Crystal record: Fr2NaGaCl5F (I4mm)

Fr2NaGaCl5F was modelled from Fr2NaInF6 (Fm-3m; itself a constructed crystal) by replacing In by Ga, then replacing 83.3% of the F by Cl in an ordered pattern.

Method
The geometry is from r2SCAN (our DFT code, 500 eV cutoff) under symmetry constraints. Single-point runs followed with the hybrid HSE06 (our DFT code) and the hybrid r2SCANh (VASP). Values from PBEsol (our DFT code) follow a separate relaxation.

Computing times, on virtual CPUs of a shared AMD EPYC server
Method | k-points | One run
r2SCAN (our DFT code) | 5×5×5 | 64 s on 1 CPU
PBEsol (our DFT code) | 5×5×5 | 48 s on 1 CPU
r2SCANh (VASP) | 3×3×3 | not given
HSE06 (our DFT code) | 3×3×3 | 70 s on 2 CPUs
One run is the wall time to compute the 10-atom cell from scratch, at fixed geometry with those k-points, plus any analysis of its bands, orbitals and charges, which differs between methods.

r2SCANh is a global hybrid on r2SCAN.

Structure
The crystal is tetragonal, I4mm (No. 107), with a = 7.437 Å, c = 9.732 Å. Its sites are F 2a (0, 0, 0.295); Cl 2a (0, 0, 0.728), 8c (0.231, 0.231, 0.488); Na 2a (0, 0, 0.052); Ga 2a (0, 0, 0.488); Fr 4b (0, 1/2, 0.243). Na has 5 Cl at 2.90 to 3.15 and 1 F at 2.37 Å; Ga has 5 Cl at 2.33 to 2.43 and 1 F at 1.88 Å.

Properties
Property | Method and value
Band gap (eV) | r2SCAN gives 3.65, HSE06 gives 4.47, PBEsol gives 2.98, r2SCANh gives 4.43
Formation energy (eV/atom) | r2SCAN gives −2.060, PBEsol gives −1.846
Volume per atom (Å³) | r2SCAN gives 26.92, PBEsol gives 26.14
Mean static permittivity | r2SCAN gives 9.2
Bulk modulus (GPa) | PBEsol gives 23
Harmonic-mean electron mass (m_e) | r2SCAN gives 0.482, PBEsol gives 0.443
Harmonic-mean hole mass (m_e) | r2SCAN gives 1.48, PBEsol gives 1.33

In r2SCAN the gap is direct; the valence edge is mainly Cl p.

Stability
At 0 K, r2SCAN finds no imaginary vibration at the zone centre, though PBEsol finds a vibration that is very soft or unstable.